Relaxed structures from a DFT study of O on N's site at the threading screw (c-type) dislocation in GaN (P63mc)

They can include metastable forms and reference structures, such as a clean host or a free molecule. Learned potentials proposed many of the starting structures, and made any amorphous part.

The defect in the dipole's cell (Ga336N335O, charge -1), relaxed in r2SCAN:
672
Lattice="17.5781 -19.2567 2.5678 20.6375 19.2567 -2.5087 0 0 10.3674" pbc="T T T"
N 15.38 13.302 -1.397
N 16.965 10.536 -1.342
N 23.314 10.561 -1.302
N 24.899 13.326 -1.29
N 20.14 10.551 -1.244
N 18.551 13.31 -1.192
N 21.726 13.321 -1.161
N 23.3 16.09 -0.99
Ga 13.748 8.702 -0.921
Ga 26.52 8.726 -0.883
N 20.127 16.079 -0.948
Ga 15.345 11.454 -0.805
Ga 15.341 5.952 -0.66
Ga 24.916 5.987 -0.673
Ga 16.939 8.705 -0.686
Ga 23.328 8.727 -0.665
Ga 24.927 11.474 -0.73
Ga 20.134 8.717 -0.598
Ga 18.537 11.458 -0.621
Ga 21.732 11.468 -0.597
Ga 16.94 14.204 -0.577
Ga 18.536 5.965 -0.51
Ga 21.727 5.979 -0.511
Ga 20.132 14.209 -0.461
Ga 23.325 14.219 -0.509
N 4.254 3.243 -0.251
Ga 16.947 3.215 -0.327
Ga 20.134 3.227 -0.278
Ga 23.312 3.245 -0.344
Ga 18.531 16.952 -0.241
Ga 21.713 16.963 -0.224
Ga 12.196 0.462 0.021
Ga 15.379 0.468 -0.008
Ga 18.558 0.472 0.004
Ga 21.722 0.484 0.011
Ga 24.857 0.514 -0.018
N 32.811 3.201 0.027
N 7.497 3.233 0.056
N 9.264 0.389 0.233
Ga 2.639 2.289 0.233
Ga 23.37 -2.264 0.376
Ga 5.832 2.287 0.352
Ga 34.465 2.259 0.395
N 28.229 -3.176 0.474
Ga 13.822 -2.284 0.482
N 9.052 5.954 0.498
N 31.226 5.955 0.489
Ga 26.542 -2.234 0.601
Ga 31.253 2.208 0.678
N 29.574 3.182 0.682
N 10.619 8.709 0.691
N 29.656 8.725 0.743
Ga 24.972 -5.019 0.776
N 8.949 -3.148 0.777
N 10.738 3.218 0.803
N 7.431 -5.928 0.921
Ga 12.242 -5.025 0.909
Ga 10.633 -2.245 0.938
Ga 9.052 2.386 0.868
Ga 7.396 5.033 0.87
Ga 32.871 5.011 0.859
N 28.062 5.958 0.941
N 12.22 5.949 0.968
N 13.79 8.702 1.035
Ga 10.65 -7.774 1.145
Ga 26.564 -7.783 1.075
N 31.384 -3.162 1.137
Ga 8.986 7.782 1.146
N 26.485 8.728 1.072
N 15.387 11.449 1.149
Ga 28.14 -5.009 1.179
N 24.9 11.494 1.225
N 5.817 -3.166 1.317
N 26.474 3.179 1.345
Ga 29.708 5.007 1.33
N 15.368 5.924 1.296
N 24.896 5.956 1.282
N 16.961 8.692 1.268
N 23.311 8.721 1.289
N 18.553 11.463 1.332
Ga 29.737 -7.787 1.438
Ga 9.064 -4.987 1.365
N 13.798 3.14 1.436
Ga 10.582 5.027 1.387
N 18.546 5.936 1.445
N 21.724 5.949 1.443
N 20.136 8.707 1.355
N 21.726 11.479 1.356
N 16.979 14.221 1.377
N 23.312 14.251 1.446
Ga 7.478 -7.774 1.501
N 34.533 -3.177 1.515
Ga 29.714 -2.259 1.497
Ga 12.162 7.79 1.532
N 20.141 14.234 1.493
N 16.966 3.168 1.629
N 23.317 3.186 1.613
Ga 28.114 7.797 1.552
Ga 13.754 10.541 1.641
Ga 31.328 -5.038 1.673
N 7.167 -0.373 1.664
N 28.056 0.362 1.67
N 20.143 3.182 1.678
Ga 26.523 10.562 1.719
N 18.554 16.992 1.713
N 21.72 17.001 1.73
Ga 5.879 -5.033 1.786
N 4.174 -0.392 1.806
Ga 26.523 5.058 1.823
Ga 15.344 7.786 1.836
Ga 15.364 13.267 1.833
Ga 7.4 -2.255 1.89
N 1.043 -0.412 1.854
N 32.957 -0.382 1.86
N 36.108 -0.417 1.92
N 15.408 0.396 1.948
N 24.936 0.416 1.946
Ga 28.108 2.306 1.852
Ga 13.748 5.029 1.866
Ga 24.928 7.81 1.851
Ga 16.947 10.532 1.888
Ga 23.334 10.559 1.928
Ga 24.931 13.316 1.938
O 29.38 -0.282 1.972
N 12.249 0.289 1.976
N 18.578 0.42 1.959
N 21.754 0.427 1.968
Ga 18.541 7.793 1.995
Ga 21.735 7.806 2.001
Ga 20.14 10.546 1.987
Ga 18.545 13.285 2.038
Ga 32.924 -2.295 2.148
Ga 12.228 2.22 2.053
Ga 16.945 5.044 2.096
Ga 23.331 5.062 2.085
Ga 21.736 13.3 2.069
Ga 4.255 -2.281 2.189
N 2.629 2.352 2.189
Ga 20.139 5.054 2.162
Ga 23.327 16.055 2.238
N 15.405 -16.03 2.313
N 18.618 -16.021 2.253
N 17.011 -2.337 2.277
N 20.2 -2.326 2.259
N 23.398 -2.324 2.336
Ga 8.808 0.345 2.308
Ga 15.376 2.289 2.316
Ga 24.923 2.317 2.28
N 5.81 2.381 2.301
Ga 20.134 16.039 2.28
N 13.834 -2.362 2.433
Ga 18.556 2.302 2.396
Ga 21.739 2.311 2.394
N 34.465 2.344 2.358
N 17.005 -13.289 2.506
N 20.216 -13.283 2.511
N 18.61 -5.072 2.483
N 21.806 -5.064 2.53
N 18.61 -10.549 2.607
N 17.01 -7.814 2.631
N 20.211 -7.807 2.615
N 15.416 -5.082 2.584
N 26.621 -2.343 2.581
Ga 2.614 0.462 2.591
Ga 5.724 0.474 2.585
N 13.792 -13.294 2.662
N 23.428 -13.286 2.689
N 15.404 -10.554 2.688
N 21.816 -10.545 2.682
N 25.003 -5.054 2.732
Ga 16.997 -0.453 2.699
Ga 20.168 -0.445 2.701
Ga 23.343 -0.433 2.725
Ga 34.55 0.444 2.695
Ga 37.684 0.454 2.67
N 31.257 2.413 2.668
Ga 17.023 -16.974 2.805
N 13.811 -7.819 2.798
N 23.411 -7.801 2.751
Ga 13.842 -0.46 2.753
Ga 26.506 -0.44 2.752
Ga 31.58 0.578 2.794
N 8.966 2.272 2.824
N 7.424 5.063 2.823
N 32.855 5.091 2.814
N 12.198 -10.543 2.917
N 25.016 -10.547 2.913
N 12.231 -5.093 2.861
N 10.679 -2.422 2.898
N 26.601 -7.793 3.031
Ga 18.609 -3.202 2.976
Ga 21.792 -3.192 3.011
Ga 4.208 3.214 2.976
Ga 15.42 -14.229 3.131
Ga 18.611 -14.221 3.062
Ga 21.796 -14.219 3.146
N 10.609 -7.775 3.102
N 28.198 -5.047 3.137
Ga 15.44 -3.212 3.066
Ga 10.717 -0.536 3.107
N 9.032 7.771 3.104
Ga 17.017 -11.472 3.24
Ga 20.203 -11.466 3.24
Ga 17.024 -5.963 3.204
Ga 20.204 -5.953 3.18
Ga 24.983 -3.174 3.18
Ga 32.899 3.222 3.243
Ga 15.429 -8.722 3.344
Ga 18.612 -8.714 3.257
Ga 21.795 -8.707 3.321
Ga 23.385 -5.944 3.306
N 9.011 -4.994 3.325
Ga 7.38 3.181 3.269
N 10.627 4.975 3.349
N 29.635 5.028 3.29
Ga 13.827 -11.474 3.393
Ga 23.386 -11.466 3.4
N 29.783 -7.791 3.395
Ga 13.851 -5.977 3.385
Ga 12.301 -3.243 3.365
N 29.91 -2.419 3.433
Ga 24.974 -8.708 3.534
N 7.434 -7.758 3.458
N 12.204 7.756 3.49
N 28.067 7.793 3.508
Ga 12.237 -8.71 3.574
Ga 26.555 -5.945 3.599
N 31.406 -5.068 3.624
N 13.789 10.532 3.597
Ga 10.649 -11.476 3.69
Ga 10.654 -5.938 3.729
N 5.847 -4.982 3.744
Ga 28.178 -3.211 3.689
Ga 8.98 5.928 3.723
Ga 31.289 5.943 3.715
N 26.488 10.562 3.674
N 7.431 -2.173 3.849
N 27.964 2.258 3.803
N 13.795 4.988 3.823
N 26.46 5.041 3.778
N 15.375 7.766 3.792
N 24.894 7.802 3.806
N 16.965 10.537 3.842
N 15.378 13.305 3.785
Ga 9.063 -8.7 3.906
Ga 28.149 -8.709 3.863
Ga 29.644 3.204 3.909
N 18.551 7.781 3.948
Ga 10.572 8.703 3.918
N 20.14 10.551 3.94
N 23.314 10.561 3.882
N 24.898 13.326 3.894
Ga 29.744 -5.961 4.025
Ga 9.08 -3.168 3.982
N 12.242 2.178 3.997
Ga 10.566 3.14 3.996
N 23.302 5.039 4.038
N 21.723 7.795 3.954
Ga 29.702 8.716 3.97
N 18.549 13.311 3.992
N 21.725 13.322 4.023
Ga 7.479 -5.934 4.149
N 32.994 -2.272 4.096
N 4.259 -2.234 4.144
Ga 29.776 -0.658 4.143
N 16.964 5.014 4.05
N 20.136 5.028 4.115
N 24.868 2.282 4.231
Ga 12.153 5.935 4.195
Ga 28.108 5.968 4.168
N 20.122 16.082 4.236
N 23.297 16.091 4.194
N 15.38 2.248 4.27
N 18.554 2.266 4.35
N 21.721 2.275 4.348
Ga 13.748 8.702 4.263
Ga 26.521 8.725 4.3
Ga 31.378 -3.28 4.374
Ga 15.344 11.456 4.378
Ga 5.899 -3.178 4.542
N 2.654 0.502 4.543
N 5.854 0.536 4.517
Ga 15.341 5.952 4.523
Ga 24.919 5.986 4.511
Ga 16.939 8.705 4.498
Ga 23.328 8.726 4.519
Ga 24.927 11.474 4.454
N 34.514 0.482 4.649
N 37.687 0.493 4.624
Ga 26.501 3.253 4.571
Ga 20.134 8.717 4.586
Ga 18.537 11.459 4.563
Ga 21.732 11.469 4.587
Ga 16.938 14.206 4.607
Ga 34.531 -3.237 4.741
N 13.775 -0.51 4.709
N 16.973 -0.491 4.653
N 20.151 -0.483 4.655
N 23.306 -0.48 4.677
N 26.399 -0.477 4.705
N 31.343 0.388 4.678
Ga 13.741 3.201 4.659
Ga 18.537 5.965 4.674
Ga 21.729 5.978 4.673
Ga 20.131 14.211 4.723
Ga 23.325 14.22 4.675
N 17.02 -16.916 4.763
Ga 23.318 3.244 4.84
N 18.596 -3.227 4.931
Ga 7.509 -0.406 4.903
Ga 28.007 0.521 4.903
N 4.254 3.243 4.933
Ga 16.948 3.215 4.856
Ga 20.137 3.226 4.906
Ga 18.523 16.954 4.943
N 18.611 -14.172 5.016
N 15.391 -3.234 5.023
N 21.8 -3.223 4.967
Ga 4.264 -0.45 5.041
Ga 21.71 16.963 4.96
N 15.412 -14.176 5.087
N 21.806 -14.164 5.1
N 20.21 -5.964 5.134
N 25.011 -3.217 5.141
Ga 1.068 -0.463 5.085
Ga 32.937 -0.528 5.11
N 10.465 -0.407 5.088
N 17.009 -11.44 5.193
N 20.211 -11.436 5.193
N 18.61 -8.703 5.21
N 17.004 -5.967 5.158
Ga 36.106 -0.477 5.153
Ga 12.196 0.462 5.205
Ga 15.38 0.468 5.176
Ga 18.561 0.472 5.188
Ga 21.73 0.484 5.196
Ga 24.871 0.517 5.171
N 7.497 3.232 5.239
N 32.829 3.228 5.203
N 13.808 -11.438 5.348
N 15.406 -8.704 5.298
N 21.815 -8.703 5.275
N 13.795 -5.965 5.341
N 23.417 -5.962 5.263
N 12.166 -3.208 5.328
N 23.413 -11.446 5.354
N 9.264 0.388 5.417
Ga 2.64 2.289 5.417
Ga 15.434 -16.055 5.54
Ga 18.612 -16.048 5.481
N 12.199 -8.703 5.531
N 25.016 -8.713 5.49
Ga 17.003 -2.284 5.506
Ga 20.189 -2.278 5.487
Ga 5.832 2.287 5.536
N 10.607 -11.465 5.647
N 26.619 -5.951 5.558
N 28.258 -3.161 5.648
Ga 23.376 -2.263 5.561
Ga 34.47 2.266 5.581
Ga 17.018 -13.3 5.736
Ga 20.199 -13.294 5.74
N 10.591 -5.937 5.688
Ga 18.608 -5.035 5.713
Ga 13.823 -2.284 5.665
N 9.052 5.954 5.682
N 31.23 5.963 5.675
Ga 18.609 -10.543 5.837
N 28.198 -8.723 5.82
Ga 20.203 -7.787 5.846
Ga 15.424 -5.039 5.815
Ga 21.794 -5.029 5.759
Ga 26.56 -2.244 5.786
Ga 13.84 -13.295 5.889
Ga 23.38 -13.299 5.916
Ga 15.426 -10.545 5.918
Ga 21.794 -10.541 5.912
N 9.02 -8.702 5.862
Ga 17.018 -7.791 5.861
Ga 31.271 2.287 5.888
N 29.575 3.21 5.858
N 10.619 8.707 5.874
N 29.655 8.728 5.926
Ga 13.832 -7.793 6.028
Ga 23.389 -7.785 5.981
N 29.79 -5.95 5.981
Ga 24.975 -5.017 5.961
N 8.948 -3.148 5.961
N 10.738 3.217 5.987
Ga 32.88 5.027 6.05
Ga 24.979 -10.55 6.14
Ga 12.238 -10.547 6.143
N 7.431 -5.928 6.105
Ga 12.242 -5.025 6.093
Ga 10.633 -2.245 6.122
Ga 9.052 2.385 6.052
Ga 7.396 5.033 6.053
N 28.06 5.965 6.123
N 12.22 5.948 6.152
N 13.791 8.7 6.218
Ga 10.65 -7.773 6.329
Ga 26.567 -7.779 6.258
N 31.372 -3.158 6.314
Ga 8.985 7.781 6.329
N 26.484 8.73 6.256
N 15.39 11.442 6.331
Ga 28.15 -4.995 6.357
N 24.9 11.495 6.409
Ga 9.063 -4.987 6.548
N 5.816 -3.166 6.5
N 26.487 3.171 6.528
Ga 29.706 5.023 6.517
N 15.369 5.923 6.48
N 24.899 5.954 6.466
N 16.962 8.689 6.452
N 20.137 8.706 6.539
N 23.312 8.72 6.472
N 18.554 11.462 6.516
N 21.726 11.478 6.54
Ga 29.738 -7.786 6.623
N 13.798 3.139 6.62
Ga 10.582 5.026 6.571
N 18.548 5.935 6.629
N 21.725 5.948 6.627
N 16.981 14.22 6.56
N 23.312 14.251 6.63
Ga 7.478 -7.774 6.685
N 34.526 -3.174 6.698
Ga 29.73 -2.208 6.726
Ga 12.162 7.789 6.716
Ga 28.113 7.801 6.736
N 20.142 14.234 6.676
N 7.166 -0.373 6.848
N 16.967 3.167 6.813
N 23.323 3.183 6.797
Ga 13.755 10.538 6.824
Ga 31.325 -5.029 6.854
N 28.231 0.355 6.892
N 20.146 3.18 6.861
Ga 26.523 10.563 6.903
N 18.556 16.99 6.896
N 21.72 17.001 6.914
Ga 5.878 -5.033 6.97
N 1.033 -0.411 7.039
N 4.17 -0.391 6.99
Ga 28.124 2.297 7.036
Ga 13.749 5.029 7.05
Ga 26.526 5.053 7.005
Ga 15.345 7.784 7.02
Ga 24.929 7.809 7.035
Ga 15.37 13.258 7.016
Ga 7.399 -2.255 7.074
N 32.895 -0.384 7.066
N 36.081 -0.413 7.109
N 15.409 0.396 7.131
N 18.581 0.419 7.143
N 24.96 0.413 7.13
Ga 16.95 10.528 7.072
Ga 23.334 10.558 7.111
Ga 24.931 13.316 7.122
N 29.522 -0.289 7.221
N 12.249 0.289 7.16
N 21.764 0.425 7.152
Ga 12.228 2.22 7.236
Ga 18.542 7.792 7.179
Ga 21.736 7.804 7.185
Ga 20.141 10.545 7.17
Ga 18.547 13.284 7.221
Ga 32.911 -2.302 7.336
Ga 16.946 5.043 7.279
Ga 20.14 5.052 7.345
Ga 23.333 5.06 7.268
Ga 21.737 13.3 7.252
N 18.62 -16.02 7.437
Ga 4.253 -2.281 7.373
N 20.203 -2.326 7.442
N 2.626 2.352 7.373
Ga 23.327 16.055 7.421
N 15.409 -16.027 7.497
N 17.013 -2.337 7.461
N 23.405 -2.324 7.52
Ga 8.807 0.345 7.492
Ga 15.377 2.289 7.5
Ga 24.932 2.315 7.464
N 34.453 2.343 7.539
N 5.809 2.381 7.485
Ga 20.135 16.039 7.464
N 13.835 -2.362 7.617
Ga 18.557 2.301 7.579
Ga 21.743 2.31 7.578
N 17.007 -13.288 7.69
N 20.216 -13.282 7.695
N 18.611 -5.071 7.667
N 21.808 -5.064 7.714
N 13.798 -13.285 7.846
N 18.61 -10.548 7.791
N 17.011 -7.812 7.814
N 20.212 -7.807 7.799
N 15.417 -5.081 7.768
N 26.64 -2.354 7.762
Ga 2.609 0.462 7.774
Ga 5.722 0.474 7.768
N 23.428 -13.287 7.873
N 15.406 -10.55 7.871
N 21.816 -10.545 7.866
N 23.411 -7.801 7.935
N 25.004 -5.053 7.916
Ga 13.842 -0.46 7.936
Ga 16.999 -0.453 7.883
Ga 20.174 -0.445 7.884
Ga 23.358 -0.433 7.909
Ga 26.556 -0.439 7.908
Ga 34.497 0.443 7.878
Ga 31.368 0.535 7.872
Ga 37.667 0.453 7.853
N 31.235 2.419 7.866
Ga 17.026 -16.973 7.991
N 13.812 -7.817 7.981
N 12.231 -5.092 8.045
N 8.965 2.272 8.008
N 7.424 5.062 8.007
N 32.85 5.077 8.005
N 12.2 -10.539 8.1
N 25.016 -10.549 8.096
N 10.679 -2.422 8.082
Ga 18.612 -14.22 8.246
N 26.6 -7.798 8.213
Ga 18.611 -3.202 8.16
Ga 21.795 -3.191 8.194
Ga 4.207 3.213 8.159
Ga 15.423 -14.226 8.316
Ga 21.797 -14.219 8.33
N 10.609 -7.773 8.286
N 28.197 -5.066 8.317
Ga 15.44 -3.212 8.25
Ga 10.717 -0.536 8.291
N 9.031 7.77 8.287
Ga 17.018 -11.471 8.424
Ga 20.203 -11.465 8.424
Ga 18.613 -8.713 8.441
Ga 17.025 -5.962 8.387
Ga 20.205 -5.952 8.364
Ga 24.992 -3.17 8.364
Ga 32.883 3.197 8.436
Ga 15.43 -8.72 8.528
Ga 21.796 -8.707 8.505
Ga 23.386 -5.943 8.49
N 9.011 -4.993 8.509
Ga 12.301 -3.242 8.548
Ga 7.379 3.181 8.452
N 10.627 4.975 8.532
N 29.627 5.03 8.479
Ga 13.83 -11.468 8.578
Ga 23.385 -11.466 8.584
N 7.433 -7.757 8.642
N 29.784 -7.797 8.58
Ga 13.851 -5.976 8.569
Ga 24.973 -8.71 8.717
N 29.919 -2.49 8.662
N 12.203 7.756 8.674
N 28.066 7.794 8.693
Ga 12.238 -8.708 8.758
Ga 26.553 -5.952 8.78
N 31.416 -5.086 8.805
N 13.789 10.532 8.781
Ga 10.65 -11.47 8.874
Ga 10.655 -5.937 8.912
N 5.847 -4.982 8.928
Ga 28.181 -3.239 8.877
Ga 8.98 5.928 8.906
Ga 31.287 5.939 8.898
N 26.488 10.563 8.858
Ga 28.149 -8.711 9.047
N 7.431 -2.172 9.033
N 27.945 2.256 8.992
N 13.794 4.988 9.007
N 26.456 5.042 8.96
N 15.375 7.766 8.976
N 24.894 7.802 8.989
Ga 9.063 -8.698 9.09
Ga 29.633 3.203 9.094
N 18.551 7.781 9.132
N 21.723 7.795 9.138
Ga 10.572 8.702 9.102
Ga 29.748 -5.966 9.206
Ga 9.08 -3.168 9.165
N 12.241 2.178 9.181
Ga 10.565 3.14 9.18
N 16.963 5.014 9.234
N 23.299 5.04 9.221
Ga 29.702 8.715 9.154
Ga 7.479 -5.933 9.332
N 32.995 -2.28 9.282
N 4.259 -2.233 9.328
Ga 29.713 -0.704 9.304
N 20.134 5.029 9.299
N 24.86 2.281 9.415
Ga 12.152 5.934 9.379
Ga 28.104 5.97 9.353
N 15.379 2.247 9.454
N 18.551 2.266 9.533
N 21.717 2.276 9.531
Ga 31.394 -3.305 9.568
Ga 5.899 -3.178 9.726
N 2.653 0.502 9.726
N 5.854 0.536 9.701
N 16.97 -0.491 9.837
N 20.146 -0.484 9.837
N 31.297 0.364 9.837
N 34.507 0.48 9.828
N 37.684 0.492 9.806
Ga 13.74 3.201 9.843
Ga 26.49 3.257 9.757
N 17.014 -16.916 9.947
Ga 34.533 -3.236 9.926
N 13.774 -0.51 9.892
N 23.293 -0.481 9.86
N 26.359 -0.496 9.859
N 18.594 -3.228 10.115
Ga 7.509 -0.405 10.086
Ga 27.961 0.51 10.06
N 18.609 -14.174 10.2
N 15.39 -3.234 10.206
N 21.795 -3.225 10.15
Ga 4.264 -0.45 10.224
N 15.409 -14.18 10.271
N 21.805 -14.165 10.283
N 17.003 -5.968 10.341
N 20.208 -5.965 10.318
N 25.004 -3.221 10.324
Ga 1.066 -0.462 10.267
Ga 32.907 -0.511 10.255
Ga 36.098 -0.477 10.33
N 10.465 -0.406 10.271
N 17.008 -11.442 10.377
N 20.21 -11.437 10.377
N 18.609 -8.704 10.394
N 23.414 -5.964 10.446
N 13.806 -11.443 10.532
N 23.412 -11.447 10.538
N 15.405 -8.706 10.482
N 21.814 -8.704 10.459
N 13.795 -5.965 10.525
N 12.166 -3.208 10.512
Ga 15.424 -16.06 10.723
Ga 18.608 -16.049 10.665
N 12.199 -8.705 10.715
N 25.014 -8.716 10.674
N 26.613 -5.958 10.74
Ga 17.002 -2.284 10.69
Ga 20.186 -2.279 10.67
N 10.607 -11.467 10.831
Ga 17.015 -13.303 10.919
Ga 20.197 -13.295 10.924
N 10.591 -5.938 10.872
Ga 18.607 -5.036 10.897
Ga 21.792 -5.03 10.943
Ga 18.608 -10.545 11.021
N 9.02 -8.702 11.046
N 28.196 -8.724 11.005
Ga 17.017 -7.792 11.045
Ga 20.202 -7.788 11.029
Ga 15.423 -5.04 10.998
Ga 13.835 -13.302 11.073
Ga 23.379 -13.3 11.099
Ga 15.424 -10.548 11.102
Ga 21.793 -10.542 11.095
Ga 13.831 -7.794 11.212
Ga 23.388 -7.786 11.164
N 29.788 -5.95 11.165
Ga 24.978 -10.552 11.324
Ga 12.237 -10.549 11.328
